Relaxed point defects in BiTe2Li7 (Immm)

Each is one defect in a periodic cell, named by the atoms that it adds and removes. Nearby atoms may have rearranged, and its site needn't be the most stable one. Unless it was free, the lattice is the bulk crystal's, which may come from another functional.

One Te vacancy (Bi6Li42Te11), relaxed in r2SCAN+rVV10:
59
Lattice="-6.9911 -6.9517 -3.2743 -9.3215 0 6.5485 6.9911 6.9517 -16.3713" pbc="T T T"
Li 0.021 0.052 -16.42
Li 2.336 4.573 -14.879
Li 0.004 2.38 -14.599
Li -6.988 0.022 -14.526
Li -2.31 -0.014 -14.525
Bi -4.658 -0.004 -13.11
Te 0.016 4.766 -13.104
Te 4.657 4.755 -13.105
Li 2.321 6.92 -13.08
Li -6.985 0.024 -11.676
Li -2.353 0.006 -11.662
Li -4.685 -2.397 -11.593
Li -4.625 2.38 -11.578
Li 0.036 2.399 -11.576
Li 2.335 4.549 -11.342
Li -2.299 4.589 -11.329
Te -6.999 -2.18 -9.817
Te -2.395 -2.205 -9.817
Li -4.709 -0.032 -9.83
Li -0.112 0.082 -9.812
Te -6.987 2.207 -9.824
Te -2.329 2.214 -9.808
Li -2.335 4.591 -8.301
Li -9.327 -2.363 -8.057
Li 0.032 2.406 -8.069
Li -4.688 -2.378 -8.033
Li -2.369 -0.012 -7.964
Li -4.66 2.372 -8.049
Li -6.996 0.028 -7.924
Bi -9.313 -0.01 -6.494
Bi -4.677 -0.014 -6.483
Li -2.288 -0.008 -5.129
Li -0.006 2.381 -5.05
Li -9.416 -2.39 -4.983
Li -4.576 -2.399 -4.976
Li -6.998 -0.236 -4.98
Li -4.692 2.401 -5.021
Li -6.998 -4.469 -4.777
Bi -6.984 -6.892 -3.269
Te -2.266 -2.2 -3.275
Li -4.538 0.066 -3.285
Te -6.998 2.174 -3.278
Te -2.327 2.218 -3.274
Li -11.677 -4.588 -1.768
Li -6.986 -4.457 -1.782
Li -9.412 -2.392 -1.569
Li -4.561 -2.394 -1.564
Li -6.985 -0.243 -1.57
Li -4.726 2.386 -1.524
Li -2.304 0.022 -1.434
Bi -9.303 -0.009 -0.063
Bi -4.669 -0.019 -0.056
Te -13.989 -4.744 0.002
Te -9.309 -4.744 -0.019
Li -6.987 0.024 1.378
Li -2.342 0 1.416
Li -9.29 -2.369 1.49
Li -11.613 -4.566 1.742
Li -9.279 0.028 3.306
